Relaxed structures from a DFT study of Fe on Si's site at the 30° Shockley partial in Si (Fd-3m)

They can include metastable forms and reference structures, such as a clean host or a free molecule. Learned potentials proposed many of the starting structures, and made any amorphous part.

The defect in the dipole's cell (FeSi575, net moment 2 μB), relaxed in r2SCAN:
576
Lattice="20.5541 -18.8822 0.9265 19.5229 18.8822 -0.7957 0 0 15.3992" pbc="T T T"
Si 11.99 9.033 -0.318
Si 27.572 9.812 -0.26
Si 25.388 6.664 -0.161
Si 25.365 9.013 -0.179
Si 14.229 9.816 -0.207
Si 14.251 12.186 -0.194
Si 16.551 3.534 -0.079
Si 23.236 3.528 -0.053
Si 16.499 5.891 -0.149
Si 23.177 5.88 -0.115
Si 18.725 6.669 -0.119
Si 18.705 9.026 -0.14
Si 20.93 9.807 -0.133
Si 20.937 12.164 -0.111
Si 23.157 12.948 -0.134
Si 16.494 12.958 -0.124
Si 16.549 15.319 -0.059
Si 23.19 15.304 -0.072
Si 21.026 2.741 -0.034
Si 18.793 16.108 -0.028
Si 12.378 -0.412 0.142
Si 18.921 -0.396 0.091
Si 25.744 -0.374 0.107
Si 14.55 0.389 0.073
Si 21.128 0.387 0.079
Si 28.005 0.433 0.09
Si 19.052 -2.749 0.186
Si 12.422 -2.78 0.266
Si 25.789 -2.725 0.277
Si 28.088 -6.652 0.41
Si 10.288 -6.038 0.434
Si 10.283 -3.729 0.434
Si 30.317 -5.826 0.512
Si 30.328 -3.432 0.456
Si 8.05 -6.736 0.555
Si 5.875 -2.776 0.667
Si 32.586 -2.689 0.747
Si 5.946 -0.394 0.843
Si 3.781 0.409 0.932
Si 32.703 -0.295 0.977
Si 39.522 -0.406 1.064
Si 37.323 0.404 1.105
Si 4.062 2.764 1.156
Si 6.331 3.53 1.239
Si 6.375 5.895 1.317
Si 33.095 3.58 1.402
Si 33.122 5.928 1.465
Si 8.625 6.649 1.518
Si 28.711 6.691 1.616
Si 28.694 9.035 1.634
Si 10.873 9.844 1.58
Si 9.182 -0.625 1.715
Si 30.972 2.592 1.655
Si 10.949 2.694 1.68
Si 13.135 5.881 1.681
Si 15.354 9.035 1.732
Si 13.173 3.517 1.764
Si 26.568 3.528 1.816
Si 19.844 5.881 1.815
Si 26.512 5.882 1.751
Si 15.366 6.672 1.759
Si 22.062 6.663 1.808
Si 22.038 9.016 1.788
Si 17.587 9.813 1.78
Si 24.255 9.796 1.753
Si 24.254 12.145 1.772
Si 17.602 12.173 1.803
Si 19.833 12.955 1.822
Si 17.682 2.745 1.868
Si 24.363 2.743 1.872
Si 19.901 3.527 1.877
Si 19.881 15.312 1.889
Si 22.108 16.106 1.876
Si 15.599 -0.4 2.046
Si 22.285 -0.399 1.991
Si 11.243 0.367 2.038
Si 17.805 0.392 2.011
Si 24.494 0.39 1.965
Si 17.962 -16.109 2.08
Si 20.19 -15.315 2.067
Si 20.242 -12.956 2.144
Si 20.183 -3.534 2.119
Si 15.726 -2.754 2.131
Si 22.402 -2.752 2.129
Si 15.815 -12.17 2.193
Si 22.473 -12.169 2.164
Si 15.817 -9.817 2.224
Si 22.496 -9.806 2.196
Si 18.035 -9.029 2.189
Si 24.731 -9.019 2.246
Si 18.015 -6.674 2.179
Si 24.732 -6.649 2.23
Si 13.57 -5.908 2.241
Si 20.234 -5.889 2.172
Si 13.528 -3.554 2.192
Si 26.961 -3.457 2.237
Si 29.164 -0.193 2.157
Si 11.388 -9.071 2.345
Si 26.971 -5.843 2.31
Si 9.168 -2.886 2.325
Si 29.215 -2.609 2.34
Si 29.199 -9.85 2.404
Si 11.375 -6.731 2.368
Si 31.44 -6.654 2.466
Si 6.943 -5.962 2.498
Si 6.96 -3.622 2.542
Si 33.681 -5.881 2.636
Si 33.714 -3.505 2.687
Si 7.251 0.364 2.692
Fe 31.395 0.465 2.653
Si 35.979 -2.763 2.79
Si 2.708 -0.407 2.849
Si 0.516 0.401 2.895
Si 36.133 -0.398 2.978
Si 33.937 0.469 3.011
Si 7.476 2.705 3.147
Si 34.193 2.813 3.296
Si 32.021 6.7 3.411
Si 9.747 3.433 3.536
Si 29.831 3.603 3.505
Si 9.752 5.826 3.478
Si 29.805 5.941 3.523
Si 11.99 9.033 3.532
Si 11.987 6.651 3.579
Si 14.225 9.827 3.64
Si 27.586 9.799 3.583
Si 14.319 2.737 3.731
Si 16.494 5.886 3.701
Si 23.185 5.88 3.731
Si 18.721 6.667 3.731
Si 25.397 6.668 3.68
Si 18.705 9.025 3.708
Si 25.37 9.018 3.667
Si 20.93 9.807 3.715
Si 14.241 12.202 3.652
Si 20.943 12.165 3.736
Si 23.166 12.949 3.712
Si 16.485 12.966 3.724
Si 21.031 2.742 3.812
Si 27.662 2.75 3.754
Si 16.545 3.527 3.772
Si 23.241 3.527 3.79
Si 16.531 15.328 3.791
Si 23.212 15.307 3.771
Si 18.773 16.111 3.821
Si 18.961 -0.395 3.927
Si 25.529 -0.396 3.938
Si 21.167 0.389 3.912
Si 27.711 0.386 3.908
Si 21.272 -16.114 3.985
Si 16.887 -15.302 4.03
Si 23.515 -15.32 4.014
Si 19.059 -2.749 4.033
Si 12.227 -0.429 4.047
Si 14.44 0.386 3.952
Si 23.574 -12.961 4.091
Si 16.916 -12.95 4.103
Si 19.136 -12.167 4.078
Si 19.146 -9.811 4.111
Si 21.37 -9.03 4.117
Si 21.353 -6.674 4.105
Si 16.902 -5.894 4.105
Si 23.579 -5.894 4.137
Si 16.85 -3.54 4.055
Si 23.533 -3.54 4.075
Si 12.415 -2.776 4.122
Si 25.752 -2.741 4.119
Si 25.817 -12.186 4.159
Si 12.505 -9.847 4.238
Si 25.843 -9.817 4.184
Si 14.71 -9.036 4.159
Si 14.692 -6.685 4.153
Si 28.082 -9.036 4.301
Si 28.092 -6.655 4.26
Si 10.245 -5.918 4.289
Si 10.225 -3.557 4.297
Si 30.341 -3.456 4.308
Si 8.048 -6.734 4.404
Si 30.328 -5.842 4.362
Si 5.917 -2.796 4.508
Si 32.61 -2.72 4.625
Si 6.127 -0.433 4.63
Si 3.918 0.391 4.733
Si 39.437 -0.399 4.913
Si 30.739 0.59 4.932
Si 32.855 -0.371 4.951
Si 37.224 0.406 4.957
Si 4.081 2.755 4.994
Si 6.345 3.52 5.072
Si 6.384 5.889 5.158
Si 33.109 3.613 5.253
Si 33.125 5.949 5.32
Si 30.906 2.859 5.427
Si 8.63 6.648 5.363
Si 10.874 9.843 5.432
Si 10.923 2.68 5.545
Si 13.127 5.87 5.534
Si 28.71 6.683 5.489
Si 28.695 9.029 5.493
Si 13.16 3.502 5.619
Si 26.503 5.896 5.606
Si 15.36 6.666 5.607
Si 15.352 9.031 5.575
Si 22.038 9.015 5.636
Si 17.587 9.81 5.626
Si 24.255 9.793 5.601
Si 24.25 12.142 5.625
Si 17.605 12.171 5.644
Si 17.687 2.746 5.715
Si 24.348 2.745 5.728
Si 19.904 3.527 5.724
Si 26.545 3.547 5.663
Si 19.847 5.882 5.662
Si 22.064 6.662 5.653
Si 19.836 12.954 5.665
Si 19.887 15.313 5.725
Si 22.116 16.107 5.712
Si 28.861 -0.407 5.842
Si 17.831 0.393 5.833
Si 17.943 -16.115 5.94
Si 20.175 -15.321 5.923
Si 15.634 -0.4 5.851
Si 22.249 -0.4 5.873
Si 24.444 0.392 5.859
Si 20.23 -12.962 5.996
Si 15.816 -12.158 6.043
Si 22.46 -12.176 6.016
Si 22.482 -9.817 6.046
Si 18.036 -9.026 6.041
Si 18.014 -6.673 6.033
Si 20.231 -5.89 6.024
Si 13.534 -3.558 6.04
Si 20.178 -3.535 5.971
Si 15.732 -2.755 5.972
Si 22.396 -2.753 5.981
Si 11.092 0.348 5.989
Si 15.819 -9.809 6.075
Si 24.716 -9.039 6.097
Si 24.707 -6.678 6.078
Si 13.575 -5.912 6.082
Si 26.902 -3.529 6.081
Si 11.388 -9.075 6.167
Si 11.379 -6.737 6.168
Si 26.938 -5.891 6.157
Si 29.135 -2.728 6.168
Si 29.2 -9.851 6.253
Si 31.443 -6.657 6.323
Si 9.144 -2.876 6.302
Si 6.938 -5.966 6.351
Si 6.944 -3.627 6.419
Si 33.684 -5.884 6.501
Si 33.725 -3.511 6.574
Si 2.754 -0.403 6.633
Si 7.092 0.392 6.642
Si 35.986 -2.756 6.656
Si 0.552 0.401 6.684
Si 36.116 -0.39 6.888
Si 9.142 -0.623 6.957
Si 33.906 0.448 6.97
Si 7.448 2.723 7.016
Si 34.153 2.798 7.155
Si 9.745 5.831 7.331
Si 32.022 6.72 7.27
Si 9.732 3.442 7.391
Si 29.834 3.566 7.414
Si 29.821 5.918 7.402
Si 11.984 6.65 7.43
Si 11.992 9.03 7.382
Si 27.574 9.807 7.428
Si 16.501 5.891 7.548
Si 25.387 6.669 7.535
Si 25.364 9.017 7.518
Si 14.23 9.816 7.488
Si 14.255 12.185 7.5
Si 14.334 2.737 7.578
Si 27.65 2.768 7.591
Si 16.554 3.534 7.62
Si 23.23 3.53 7.645
Si 23.176 5.882 7.583
Si 18.727 6.668 7.579
Si 18.706 9.026 7.556
Si 20.931 9.806 7.564
Si 20.937 12.163 7.585
Si 23.158 12.947 7.562
Si 16.498 12.957 7.57
Si 16.556 15.316 7.635
Si 23.191 15.304 7.623
Si 27.782 0.419 7.745
Si 21.022 2.741 7.665
Si 18.798 16.108 7.666
Si 21.283 -16.116 7.825
Si 12.382 -0.412 7.843
Si 18.918 -0.396 7.792
Si 25.591 -0.4 7.784
Si 14.555 0.389 7.774
Si 21.123 0.388 7.78
Si 16.858 -15.313 7.886
Si 23.525 -15.326 7.852
Si 23.578 -12.966 7.934
Si 19.128 -12.173 7.929
Si 16.843 -3.536 7.907
Si 23.527 -3.538 7.926
Si 19.052 -2.75 7.885
Si 16.905 -12.956 7.954
Si 25.821 -12.195 8.003
Si 19.143 -9.816 7.961
Si 25.842 -9.826 8.032
Si 14.706 -9.032 8.011
Si 21.367 -9.033 7.969
Si 14.683 -6.682 8.007
Si 21.352 -6.675 7.956
Si 16.894 -5.89 7.957
Si 23.577 -5.896 7.987
Si 12.423 -2.78 7.965
Si 25.751 -2.75 7.972
Si 12.492 -9.817 8.093
Si 28.083 -6.664 8.111
Si 10.289 -6.039 8.132
Si 10.284 -3.73 8.133
Si 28.081 -9.043 8.152
Si 8.052 -6.74 8.248
Si 30.32 -5.842 8.213
Si 30.322 -3.454 8.163
Si 5.876 -2.779 8.364
Si 32.593 -2.711 8.502
Si 5.945 -0.395 8.533
Si 3.779 0.409 8.617
Si 39.538 -0.405 8.737
Si 37.346 0.403 8.775
Si 32.798 -0.364 8.919
Si 4.062 2.762 8.852
Si 6.331 3.528 8.938
Si 6.375 5.894 9.017
Si 33.11 3.614 9.126
Si 33.131 5.952 9.173
Si 8.625 6.647 9.218
Si 28.696 6.723 9.325
Si 28.687 9.058 9.338
Si 10.874 9.839 9.281
Si 9.18 -0.626 9.413
Si 10.949 2.694 9.38
Si 30.904 2.876 9.366
Si 13.136 5.881 9.382
Si 15.356 9.033 9.428
Si 13.174 3.517 9.464
Si 26.546 3.546 9.519
Si 19.846 5.882 9.516
Si 26.503 5.898 9.455
Si 15.367 6.67 9.457
Si 22.064 6.663 9.51
Si 22.039 9.016 9.488
Si 17.589 9.81 9.478
Si 24.256 9.797 9.453
Si 24.253 12.146 9.472
Si 17.606 12.169 9.498
Si 19.837 12.953 9.519
Si 17.685 2.746 9.57
Si 24.349 2.746 9.575
Si 19.903 3.527 9.581
Si 19.887 15.31 9.584
Si 22.113 16.105 9.572
Si 15.604 -0.398 9.749
Si 22.264 -0.399 9.708
Si 28.819 -0.379 9.712
Si 11.242 0.366 9.737
Si 17.812 0.393 9.718
Si 24.463 0.392 9.691
Si 17.963 -16.114 9.778
Si 20.188 -15.318 9.765
Si 20.238 -12.961 9.842
Si 20.179 -3.534 9.821
Si 15.729 -2.752 9.832
Si 22.395 -2.753 9.833
Si 15.82 -12.155 9.897
Si 22.468 -12.178 9.862
Si 15.821 -9.806 9.925
Si 22.485 -9.818 9.895
Si 18.037 -9.024 9.89
Si 24.718 -9.04 9.945
Si 18.015 -6.671 9.88
Si 24.707 -6.678 9.928
Si 13.572 -5.905 9.941
Si 20.232 -5.889 9.873
Si 13.53 -3.551 9.893
Si 26.899 -3.528 9.935
Si 11.387 -9.064 10.048
Si 26.938 -5.891 10.009
Si 9.168 -2.887 10.024
Si 29.123 -2.708 10.02
Si 30.888 0.613 9.961
Si 29.199 -9.852 10.105
Si 11.376 -6.726 10.069
Si 31.449 -6.661 10.167
Si 6.946 -5.968 10.196
Si 6.96 -3.626 10.24
Si 33.698 -5.904 10.343
Si 33.746 -3.54 10.403
Si 7.244 0.363 10.389
Si 36.013 -2.772 10.493
Si 2.719 -0.407 10.538
Si 0.533 0.401 10.578
Si 36.291 -0.416 10.694
Si 34.13 0.392 10.752
Si 7.474 2.704 10.847
Si 34.204 2.767 10.989
Si 32.03 6.718 11.121
Si 9.746 3.432 11.236
Si 9.751 5.825 11.178
Si 11.991 9.032 11.234
Si 29.8 3.714 11.264
Si 29.792 6.021 11.253
Si 11.986 6.65 11.28
Si 14.23 9.814 11.342
Si 27.586 9.801 11.296
Si 14.319 2.737 11.432
Si 27.661 2.77 11.443
Si 16.495 5.887 11.401
Si 23.186 5.881 11.436
Si 18.722 6.667 11.431
Si 25.397 6.673 11.389
Si 18.705 9.026 11.408
Si 25.369 9.022 11.371
Si 20.931 9.808 11.415
Si 14.253 12.183 11.356
Si 20.943 12.166 11.436
Si 23.167 12.949 11.413
Si 16.495 12.953 11.425
Si 21.034 2.743 11.518
Si 16.545 3.528 11.472
Si 23.244 3.527 11.501
Si 16.552 15.311 11.491
Si 23.212 15.308 11.472
Si 18.791 16.106 11.521
Si 18.968 -0.392 11.64
Si 21.176 0.391 11.636
Si 27.714 0.407 11.619
Si 21.278 -16.114 11.68
Si 16.886 -15.31 11.727
Si 23.519 -15.321 11.711
Si 19.062 -2.746 11.737
Si 12.225 -0.429 11.747
Si 25.54 -0.394 11.655
Si 14.439 0.387 11.653
Si 16.919 -12.954 11.801
Si 23.576 -12.961 11.79
Si 19.138 -12.169 11.777
Si 19.146 -9.812 11.811
Si 21.37 -9.03 11.818
Si 21.352 -6.673 11.807
Si 16.905 -5.889 11.807
Si 23.578 -5.894 11.838
Si 16.853 -3.536 11.757
Si 23.529 -3.538 11.779
Si 12.415 -2.775 11.823
Si 25.75 -2.743 11.826
Si 25.818 -12.186 11.859
Si 12.51 -9.833 11.942
Si 25.843 -9.818 11.884
Si 14.715 -9.026 11.861
Si 14.695 -6.677 11.855
Si 28.083 -9.038 12.002
Si 28.092 -6.657 11.958
Si 10.244 -5.916 11.991
Si 10.224 -3.555 11.997
Si 30.345 -3.449 11.998
Si 8.047 -6.733 12.11
Si 30.331 -5.837 12.054
Si 5.917 -2.798 12.208
Si 32.636 -2.735 12.321
Si 6.123 -0.433 12.331
Si 3.913 0.39 12.436
Si 30.958 0.604 12.42
Si 39.511 -0.407 12.621
Si 33.02 -0.405 12.65
Si 37.33 0.402 12.664
Si 4.081 2.755 12.694
Si 6.344 3.52 12.772
Si 33.144 3.611 12.942
Si 6.384 5.889 12.859
Si 33.146 5.949 13.016
Si 30.948 2.853 13.086
Si 8.63 6.649 13.064
Si 10.873 9.849 13.132
Si 10.922 2.68 13.245
Si 13.126 5.87 13.235
Si 28.714 6.691 13.231
Si 28.696 9.036 13.216
Si 13.158 3.502 13.319
Si 26.509 5.894 13.312
Si 15.36 6.664 13.309
Si 15.353 9.028 13.28
Si 22.037 9.016 13.338
Si 17.587 9.808 13.329
Si 24.254 9.795 13.305
Si 24.249 12.143 13.328
Si 17.687 2.747 13.416
Si 24.365 2.744 13.436
Si 19.904 3.529 13.427
Si 26.563 3.544 13.373
Si 19.846 5.883 13.364
Si 22.063 6.663 13.356
Si 17.607 12.169 13.35
Si 19.838 12.953 13.369
Si 19.89 15.311 13.432
Si 22.118 16.107 13.416
Si 29.03 -0.339 13.469
Si 17.828 0.394 13.536
Si 17.964 -16.112 13.633
Si 20.188 -15.314 13.62
Si 15.631 -0.4 13.552
Si 22.291 -0.394 13.593
Si 24.504 0.394 13.598
Si 20.239 -12.956 13.695
Si 15.83 -12.151 13.74
Si 22.468 -12.17 13.715
Si 22.489 -9.81 13.746
Si 18.042 -9.021 13.741
Si 18.019 -6.668 13.735
Si 20.237 -5.884 13.727
Si 13.534 -3.557 13.741
Si 20.186 -3.53 13.675
Si 15.731 -2.754 13.673
Si 22.406 -2.748 13.689
Si 11.089 0.348 13.688
Si 15.826 -9.803 13.775
Si 24.723 -9.029 13.797
Si 24.719 -6.664 13.777
Si 13.575 -5.909 13.784
Si 26.928 -3.503 13.78
Si 11.388 -9.07 13.872
Si 11.378 -6.733 13.87
Si 26.953 -5.872 13.854
Si 29.163 -2.681 13.851
Si 29.2 -9.849 13.954
Si 31.442 -6.648 14.022
Si 9.142 -2.875 14.003
Si 6.936 -5.964 14.055
Si 6.942 -3.626 14.122
Si 33.692 -5.899 14.199
Si 33.737 -3.533 14.258
Si 36.001 -2.769 14.346
Si 7.087 0.392 14.345
Si 2.762 -0.404 14.351
Si 0.564 0.4 14.412
Si 36.219 -0.41 14.569
Si 34.042 0.425 14.62
Si 9.139 -0.622 14.658
Si 7.446 2.723 14.717
Si 34.186 2.786 14.844
Si 9.744 5.831 15.031
Si 32.033 6.713 14.963
Si 9.731 3.442 15.092
Si 29.911 3.473 15.135
Si 29.857 5.857 15.113
Si 11.983 6.652 15.13
Si 14.332 2.737 15.277
Si 27.695 2.757 15.287
Si 21.287 -16.114 15.528
Si 16.877 -15.307 15.578
Si 23.528 -15.323 15.554
Si 23.581 -12.962 15.635
Si 19.138 -12.166 15.629
Si 16.843 -3.536 15.607
Si 23.555 -3.52 15.629
Si 16.917 -12.952 15.651
Si 25.823 -12.191 15.704
Si 19.151 -9.809 15.661
Si 25.846 -9.82 15.732
Si 14.708 -9.035 15.711
Si 21.376 -9.023 15.669
Si 14.683 -6.684 15.707
Si 21.365 -6.665 15.657
Si 16.894 -5.89 15.657
Si 23.594 -5.879 15.688
Si 12.495 -9.822 15.79
Si 28.082 -9.035 15.852
